Relaxed structures: amorphous C75B25 at 3.347 g/cm³

A learned potential made each cell by melting and quenching, and DFT then relaxed it at 0 K.

A cell of the glass, at a fixed density (B24C73), relaxed in r2SCAN+rVV10:
97
Lattice="8.2608 0 0 0 8.2608 0 0 0 8.2608" pbc="T T T"
B 6.535 3.051 0.196
B 5.807 4.957 0.29
C 5.765 7.259 0.462
C 0.076 4.585 0.638
B 8.032 6.035 0.574
C 0.471 0.079 0.736
C 1.575 1.087 0.674
B 0.82 2.391 0.659
C 1.454 3.998 0.664
C 0.983 6.946 0.668
C 4.455 4.683 0.874
C 6.535 6.113 0.909
B 4.261 7.155 0.887
C 6.498 0.228 0.957
C 5.278 2.344 0.995
C 7.329 3.778 1.425
B 4.045 0.441 1.577
B 4.406 3.358 1.594
C 5.538 1.113 1.699
C 2.473 0.941 1.81
C 4.032 5.736 1.823
C 7.707 0.131 1.878
C 8.193 2.69 1.917
C 2.1 4.074 2.008
B 1.709 6.622 2.03
C 2.692 5.432 2.282
C 6.42 5.961 2.385
C 3.252 3.219 2.594
C 7.713 1.42 2.661
C 6.971 4.58 2.677
C 2.237 7.983 2.714
C 0.867 3.526 2.789
C 2.6 1.927 2.886
B 7.123 7.238 2.861
C 5.025 6.008 3.017
C 6.228 1.292 3.082
C 0.692 6.037 3.134
C 3.781 8.18 3.054
C 0.098 4.707 3.35
C 1.392 2.47 3.648
B 2.153 5.935 3.606
C 6.097 3.94 3.7
C 0.272 7.215 3.69
C 4.714 7.327 3.709
C 1.235 0 3.832
C 3.38 1.083 3.783
C 0.465 1.32 3.825
B 5.676 2.458 3.835
B 6.097 8.168 3.945
C 3.232 3.685 4.012
C 5.211 5.054 4.178
C 7.33 7.249 4.439
C 2.088 3.211 4.735
C 4.078 4.386 4.841
C 8.107 4.651 4.87
C 6.979 3.684 5.025
C 2.2 6.184 5.107
C 4.948 7.71 5.104
C 3.156 0.976 5.154
C 8.085 1.324 5.156
B 2.036 7.892 5.218
C 5.291 2.073 5.291
B 6.873 2.226 5.342
B 1.45 4.596 5.334
B 7.371 5.986 5.333
B 7.352 0.079 5.483
C 5.904 5.582 5.475
C 4.545 0.789 5.706
C 2.301 2.089 5.709
B 3.355 5.485 5.662
C 4.764 3.375 5.856
C 0.917 1.504 6.122
C 5.999 4.232 6.064
C 5.196 6.659 6.215
C 1.523 0.251 6.64
B 0.509 4.054 6.598
C 7.959 6.463 6.743
B 1.165 6.992 6.681
C 4.019 5.97 6.916
C 7.192 7.825 6.937
C 2.791 2.35 7.077
C 0.361 2.499 7.065
C 4.08 3.161 7.133
C 4.882 0.602 7.177
C 5.785 7.598 7.251
C 6.485 4.31 7.413
C 7.862 4.904 7.446
B 1.707 3.197 7.647
C 2.416 0.879 7.697
C 7.528 2.019 7.847
B 4.959 2.076 7.832
C 3.781 4.553 7.759
B 2.225 4.869 7.817
C 3.334 6.823 7.845
C 1.965 6.419 7.914
B 3.694 0.129 8.075
C 7.489 0.556 8.076

A cell of the glass, at a fixed density (B26C77), relaxed in r2SCAN+rVV10:
103
Lattice="8.4263 0 0 0 8.4263 0 0 0 8.4263" pbc="T T T"
C 0.769 3.354 0.094
C 5.713 8.176 0.088
B 8.251 8.203 0.099
C 5.244 2.614 0.167
B 2.373 5.337 0.195
C 7.841 5.559 0.309
B 2.309 7.018 0.307
C 8.055 2.453 0.505
C 1.991 2.573 0.546
C 0.25 1.109 0.77
C 3.412 4.352 0.77
B 0.63 4.702 0.84
C 1.723 1.164 0.855
C 6.608 5.021 0.998
C 5.413 5.872 1.093
B 8.401 6.694 1.179
B 1.544 6.214 1.399
C 6.13 8.182 1.536
C 2.666 3.333 1.633
B 2.89 7.736 1.573
B 5.065 2.215 1.718
C 4.342 4.99 1.725
C 7.562 7.973 1.695
B 6.263 3.532 1.76
C 7.631 2.932 1.927
C 2.225 0.549 2.143
C 8.305 0.7 2.141
C 5.527 6.944 2.075
C 3.712 2.542 2.336
C 5.566 0.87 2.43
C 0.053 4.121 2.427
C 4.116 7.307 2.363
B 1.689 4.203 2.528
B 7.366 5.191 2.514
B 4.837 3.718 2.633
C 2.178 5.705 2.661
C 7.828 6.845 2.658
C 3.655 5.876 2.768
C 7.694 1.794 2.9
C 1 0.265 2.972
C 3.261 1.267 2.988
C 4.354 0.201 3.082
C 6.518 6.528 3.12
C 0.454 7.337 3.545
C 6.498 1.213 3.558
C 1.566 6.488 3.608
C 0.688 3.714 3.783
C 0.208 2.292 3.947
C 5.234 4.397 4.026
C 1.152 1.165 4.132
C 6.614 4.972 4.117
C 4.159 5.482 4.137
B 2.644 1.439 4.416
B 2.087 3.949 4.489
C 6.339 6.39 4.497
C 4.664 8.19 4.452
C 4.918 6.672 4.726
C 6.227 2.114 4.801
B 5.11 3.131 4.752
C 2.134 6.447 4.812
B 6.15 0.154 4.861
C 2.9 5.198 4.93
B 7.873 4.192 4.968
C 0.048 7.572 4.966
C 7.638 2.564 5.101
B 0.37 0.62 5.25
C 2.638 2.776 5.249
C 3.575 0.431 5.268
C 7.093 7.307 5.329
C 4.019 2.858 5.741
C 1.143 6.956 5.725
B 2.711 7.655 5.746
C 5.8 1.173 5.97
C 4.764 6.614 6.096
C 8.039 1.623 6.172
C 4.292 1.365 6.252
C 3.114 5.127 6.388
C 8.066 4.486 6.521
C 0.961 1.494 6.561
C 1.829 2.688 6.551
C 3.498 6.657 6.599
B 1.573 0.109 6.737
C 4.182 4.09 6.734
B 5.6 4.656 6.765
C 7.017 6.919 6.77
C 6.888 1.126 6.938
C 6.797 3.805 6.937
C 0.967 6.32 7.005
C 5.72 6.267 7.021
C 0.97 3.853 7.085
C 1.852 5.098 7.195
C 8.015 5.846 7.228
C 3.53 1.183 7.617
C 6.986 8.213 7.642
B 6.848 2.422 7.834
C 2.854 2.494 7.787
C 1.125 7.567 7.881
B 3.666 6.747 8.047
C 3.964 3.481 8.077
B 2.442 0.19 8.259
B 4.871 1.071 8.303
C 5.128 6.707 8.326
B 6.228 3.867 8.385

A cell of the glass, at a fixed density (B24C73), relaxed in r2SCAN+rVV10:
97
Lattice="8.2608 0 0 0 8.2608 0 0 0 8.2608" pbc="T T T"
C 1.922 5.481 0.044
C 2.877 1.287 0.067
B 2.002 2.552 0.119
B 5.47 0.446 0.247
C 4.326 1.563 0.184
C 0.413 8.153 0.228
C 5.476 3.739 0.309
C 7.537 2.237 0.414
C 6.87 6.533 0.608
C 4.745 5.03 0.651
C 0.677 5.067 0.739
C 3.317 7.411 0.736
C 7.409 7.811 0.706
C 6.888 3.601 0.776
C 5.476 6.367 0.793
C 6.824 0.931 0.952
C 0.726 2.584 1.017
B 3.417 3.511 0.95
C 4.68 2.668 1.05
C 2.657 6.155 1.193
C 4.743 7.585 1.2
C 2.597 0.332 1.257
C 1.107 0.252 1.427
C 0.948 3.942 1.666
B 3.594 5.048 1.722
B 8.132 6.258 1.666
C 0.835 1.61 2.046
B 2.408 3.808 2.161
C 5.499 2.4 2.329
B 6.553 3.632 2.338
C 6.653 1.252 2.378
B 1.804 6.519 2.401
C 0.66 7.473 2.454
C 2.832 0.541 2.75
C 5.058 7.694 2.743
C 7.611 5.378 2.755
B 5.22 6.108 2.8
C 0.244 4.252 2.942
C 7.968 1.795 3.001
C 6.336 5.174 3.102
C 1.859 1.601 3.159
C 6.239 0.204 3.319
C 2.548 2.907 3.342
C 7.661 3.186 3.347
C 4.039 5.25 3.255
C 3.909 8.247 3.548
B 4.86 2.175 3.649
B 1.626 4.318 3.631
B 2.59 5.706 3.611
B 2.555 7.432 3.731
C 0.461 7.962 3.935
C 0.659 1.168 4.034
B 4.064 6.682 4.095
B 7.263 7.625 4.144
C 3.693 2.918 4.251
C 4.385 4.25 4.314
C 5.742 1.131 4.441
B 5.963 4.485 4.472
C 7.197 3.458 4.721
B 4.408 0.676 4.854
C 1.585 7.532 4.919
C 1.355 3.902 5.133
C 2.271 5.072 5.09
B 6.416 2.283 5.231
C 7.045 6.618 5.254
C 0.89 1.486 5.477
C 3.723 4.887 5.528
C 0.037 5.728 5.534
C 5.91 5.695 5.515
C 4.5 6.257 5.525
C 8.221 4.22 5.595
C 1.45 6.204 5.593
C 3.304 2.602 5.719
C 1.784 2.686 5.79
C 1.571 0.281 6.063
C 3.774 1.23 6.128
C 7.944 1.202 6.332
B 7.036 8.049 6.333
C 3.833 3.829 6.6
C 6.035 2.482 6.702
B 7.87 6.572 6.719
C 2.784 0.508 6.944
C 5.947 5.169 6.925
C 4.492 7.006 6.856
B 5.09 1.327 7.047
C 0.034 3.608 7.024
B 0.44 8.038 7.041
C 5.627 8.096 7.029
C 1.469 3.221 7.114
C 5.358 3.743 7.092
B 2.039 6.379 7.103
C 7.475 2.332 7.193
C 3.189 7.412 7.418
B 2.64 4.097 7.701
C 7.169 5.653 7.672
C 4.94 5.891 7.738
C 7.853 4.487 8.179

A cell of the glass, at a fixed density (B26C77), relaxed in r2SCAN+rVV10:
103
Lattice="8.4263 0 0 0 8.4263 0 0 0 8.4263" pbc="T T T"
C 6.232 1.453 0.02
C 4.769 3.572 0.151
C 1.58 5.428 0.425
B 3.224 7.727 0.39
C 5.86 4.531 0.514
B 1.314 3.869 0.595
C 5.351 6.051 0.6
C 3.083 5.308 0.721
C 7.369 6.905 0.753
C 0.004 2.95 1.011
C 3.957 6.452 0.969
C 2.92 0.617 1.128
C 4.156 1.272 1.16
C 0.462 1.531 1.217
C 4.278 2.813 1.319
C 0.119 7.307 1.314
C 6.528 1.554 1.478
B 2.762 3.214 1.558
C 1.003 6.217 1.616
C 6.292 6.619 1.614
B 5.427 0.608 1.814
C 1.784 1.126 1.875
C 6.248 4.273 1.947
C 2.912 4.623 1.992
B 7.071 2.946 2.072
C 7.812 1.06 2.153
B 0.34 3.836 2.17
B 3.528 6.992 2.312
B 5.166 3.362 2.493
C 0.089 5.301 2.542
C 6.987 5.482 2.506
C 1.981 7.04 2.516
C 5.806 7.694 2.502
C 8.32 8.135 2.553
C 2.3 2.306 2.66
C 1.376 8.378 2.77
C 1.173 3.108 3.222
C 7.519 2.008 3.288
C 4.664 7.21 3.322
C 2.746 4.977 3.351
B 7.063 7.831 3.441
B 3.634 1.966 3.48
C 5.02 2.605 3.802
B 6.327 5.179 3.845
C 1.851 6.371 3.824
C 0.734 5.397 3.941
C 1.681 4.188 4.012
B 1.919 0.339 4.143
C 0.227 2.443 4.116
C 5.015 5.907 4.099
C 6.334 1.811 4.211
C 3.459 0.719 4.293
B 3.857 5.025 4.355
C 4.571 8.259 4.412
C 5.911 0.448 4.712
C 1.085 1.467 4.878
C 1.84 7.429 4.911
C 7.181 4.627 5.069
B 6.64 7.434 5.147
C 8.023 3.335 5.184
C 8.311 5.639 5.16
B 4.531 3.079 5.318
C 3.462 1.644 5.359
C 2.084 3.724 5.361
C 5.395 6.476 5.421
C 8.016 7.013 5.361
C 2.194 2.267 5.461
C 6.923 2.387 5.544
C 3.514 4.261 5.616
C 4.363 7.527 5.656
B 2.963 7.052 5.776
C 0.672 7.733 5.898
C 0.411 0.803 6.016
C 6.345 0.266 6.081
C 0.792 3.811 6.133
C 5.803 3.077 6.238
C 7.404 1.222 6.32
C 6.335 4.465 6.431
C 0.49 5.159 6.48
C 5.34 5.591 6.608
C 3.881 5.063 6.839
B 3.802 0.025 6.91
B 3.911 1.732 6.885
C 2.834 6.092 6.851
B 2.267 2.001 7.088
B 5.42 7.998 7.117
C 1.069 1.264 7.261
C 1.461 5.858 7.325
C 1.141 7.301 7.288
B 0.939 3.053 7.419
B 7.799 5.391 7.426
C 2.645 7.508 7.461
B 5.271 2.499 7.602
C 5.75 6.584 7.681
C 7.441 1.61 7.753
C 7.227 6.712 7.841
C 7.021 4.277 7.931
B 4.827 0.885 8.112
C 7.88 3.047 8.073
C 3.616 4.327 8.083
B 2.537 3.22 8.156
C 0.182 0.921 8.331
B 0.135 7.855 8.296

A cell of the glass, at a fixed density (B24C73), relaxed in r2SCAN+rVV10:
97
Lattice="8.2608 0 0 0 8.2608 0 0 0 8.2608" pbc="T T T"
C 7.676 2.89 0.01
B 7.484 0.301 0.317
C 3.282 5.073 0.445
C 3.257 7.801 0.422
C 1.584 1.436 0.507
B 5.372 1.669 0.528
B 0.691 6.934 0.529
C 6.593 6.307 0.635
B 2.2 2.848 0.655
C 4.477 4.262 0.806
C 0.951 5.376 0.888
B 4.016 2.802 0.961
C 6.18 0.452 1.058
C 5.522 7.325 1.102
C 7.509 3.599 1.263
B 6.621 4.951 1.328
C 2.34 5.502 1.567
C 0.408 4.335 1.698
C 1.399 0.862 1.916
C 0.888 7.674 1.937
C 3.282 7.716 1.9
C 5.288 4.693 2.02
C 2.868 3.089 2.061
B 1.337 3.131 2.187
C 6.28 1.333 2.314
C 5.023 2.217 2.293
C 7.365 2.495 2.303
C 2.173 6.816 2.303
C 4.632 7.188 2.344
C 2.772 0.71 2.599
C 2.62 4.477 2.646
C 0.531 1.935 2.669
C 3.577 1.989 2.818
C 4.748 5.767 2.898
C 5.406 3.543 2.974
C 8.097 7.57 3.03
B 1.069 4.517 3.114
C 6.847 3.464 3.373
B 6.875 0.344 3.489
C 7.643 4.79 3.57
C 3.625 4.973 3.629
B 7.384 6.351 3.609
B 4.988 7.877 3.719
B 2.082 6.891 3.858
C 2.558 0.153 3.97
C 0.493 1.733 4.121
C 4.415 3.785 4.139
C 3.704 2.5 4.19
B 5.658 6.121 4.164
C 0.507 6.984 4.363
C 0.49 4.435 4.49
C 6.236 7.491 4.501
C 7.305 1.369 4.578
C 7.075 2.819 4.619
C 2.966 5.809 4.65
C 3.868 0.126 4.658
C 1.652 1.063 4.704
C 0.271 3.012 4.882
C 2.548 2.157 5.044
B 1.361 5.638 5.037
B 4.058 1.546 5.288
C 5.088 4.086 5.433
C 5.377 5.544 5.532
C 6.341 3.344 5.704
B 1.246 0.221 5.949
B 3.996 6.275 5.87
C 0.423 7.116 5.869
C 6.977 1.024 5.998
C 3.728 7.871 6.013
C 6.389 7.917 5.981
C 2.12 2.919 6.051
B 2.709 5.262 6.072
C 0.715 2.789 6.284
B 7.245 4.361 6.41
C 6.633 5.692 6.392
C 4.573 2.09 6.602
C 6.072 2.149 6.581
C 4.391 3.581 6.645
C 7.379 6.944 6.588
B 0.096 1.344 6.723
C 2.946 3.87 6.677
C 2.463 0.004 6.832
B 1.372 6.02 6.822
B 5.021 7.757 6.787
C 0.097 3.784 7.24
B 3.41 6.173 7.617
B 6.074 5.321 7.739
C 5.314 4.008 7.843
C 1.07 4.788 7.774
C 2.067 7.156 7.808
C 2.833 0.835 8.025
C 4.001 1.741 7.98
C 6.231 2.685 7.959
C 2.363 4.091 8.003
C 7.594 7.125 8.073
C 0.137 1.481 8.245
C 4.599 7.35 8.189

A cell of the glass, at a fixed density (B26C77), relaxed in r2SCAN+rVV10:
103
Lattice="8.4263 0 0 0 8.4263 0 0 0 8.4263" pbc="T T T"
C 6.955 5.227 0.001
C 1.787 6.761 0.002
C 6.432 6.638 0.114
C 2.43 1.725 0.312
C 6.623 2.916 0.445
C 5.982 4.283 0.408
C 8.288 1.305 0.507
B 4.213 5.509 0.474
C 0.734 3.283 0.595
B 2.832 4.424 0.614
C 1.09 7.929 0.629
C 5.266 0.718 0.843
B 2.307 0.334 0.863
C 3.626 2.44 0.918
B 8.288 5.482 0.856
C 2.694 5.963 0.972
C 1.169 1.923 1.139
C 0.568 4.283 1.608
C 5.192 4.908 1.557
C 6.551 7.016 1.572
C 6.275 0.05 1.726
C 4.558 1.652 1.783
B 7.549 0.895 1.88
B 6.871 2.656 1.949
C 3.258 3.552 2
B 1.939 4.876 2.024
C 7.95 6.632 2.002
C 0.375 7.833 2.01
C 5.63 6.124 2.251
C 2.606 0.395 2.362
C 1.727 1.695 2.529
C 5.459 2.649 2.549
C 4.61 3.948 2.511
B 8.049 3.81 2.585
B 2.688 6.299 2.567
B 4.494 6.908 2.847
C 3.887 0.873 2.869
C 2.591 2.784 3.109
B 1.779 7.749 3.175
B 7.869 2.214 3.283
C 4.801 8.285 3.345
B 0.097 0.301 3.382
C 8.143 6.096 3.4
B 1.323 5.979 3.543
B 6.224 0.524 3.578
C 0.786 1.633 3.673
C 7.7 4.72 3.678
C 4.483 4.638 3.823
B 5.484 5.857 3.781
C 3.788 5.966 3.821
C 3.498 1.824 3.944
C 5.814 2.078 3.867
B 1.555 3.213 4.215
C 7.455 8.325 4.419
C 7.013 2.636 4.563
C 7.669 6.856 4.623
C 7.008 4.093 4.702
C 4.676 2.286 4.754
C 2.195 8.07 4.762
B 0.515 4.298 4.872
B 3.05 6.733 4.928
B 5.007 8.301 4.944
C 2.655 1.075 4.992
C 1.46 1.935 5.022
C 6.323 6.249 5.039
B 4.662 3.834 5.051
C 1.339 5.621 5.079
C 4.85 1.19 5.72
C 0.409 6.668 5.689
C 7.549 0.509 5.836
C 6.375 4.911 5.76
C 7.204 2.03 5.916
C 5.577 7.216 5.87
C 1.323 7.807 6.029
B 3.356 3.909 6.104
C 2.335 5.113 6.173
C 3.49 1.146 6.308
C 0.161 4.05 6.404
C 3.218 6.371 6.402
B 1.009 1.858 6.484
C 4.99 4.752 6.47
C 0.449 0.43 6.642
C 4.677 6.289 6.712
C 6.511 8.146 6.683
B 5.997 1.245 6.791
C 8.059 2.79 6.815
C 3.396 2.533 6.884
B 7.387 5.057 6.951
C 8.207 6.383 6.979
C 2.396 7.395 7.129
C 1.292 4.685 7.207
C 3.305 0.111 7.402
C 2.105 2.426 7.503
C 7.359 7.459 7.664
C 4.782 4.187 7.875
C 4.386 2.755 8.033
C 0.743 5.851 7.978
C 0.05 0.061 8.092
C 1.801 3.716 8.123
C 4.961 6.682 8.145
C 5.677 1.884 8.222
C 7.964 2.65 8.293
B 4.477 8.143 8.351
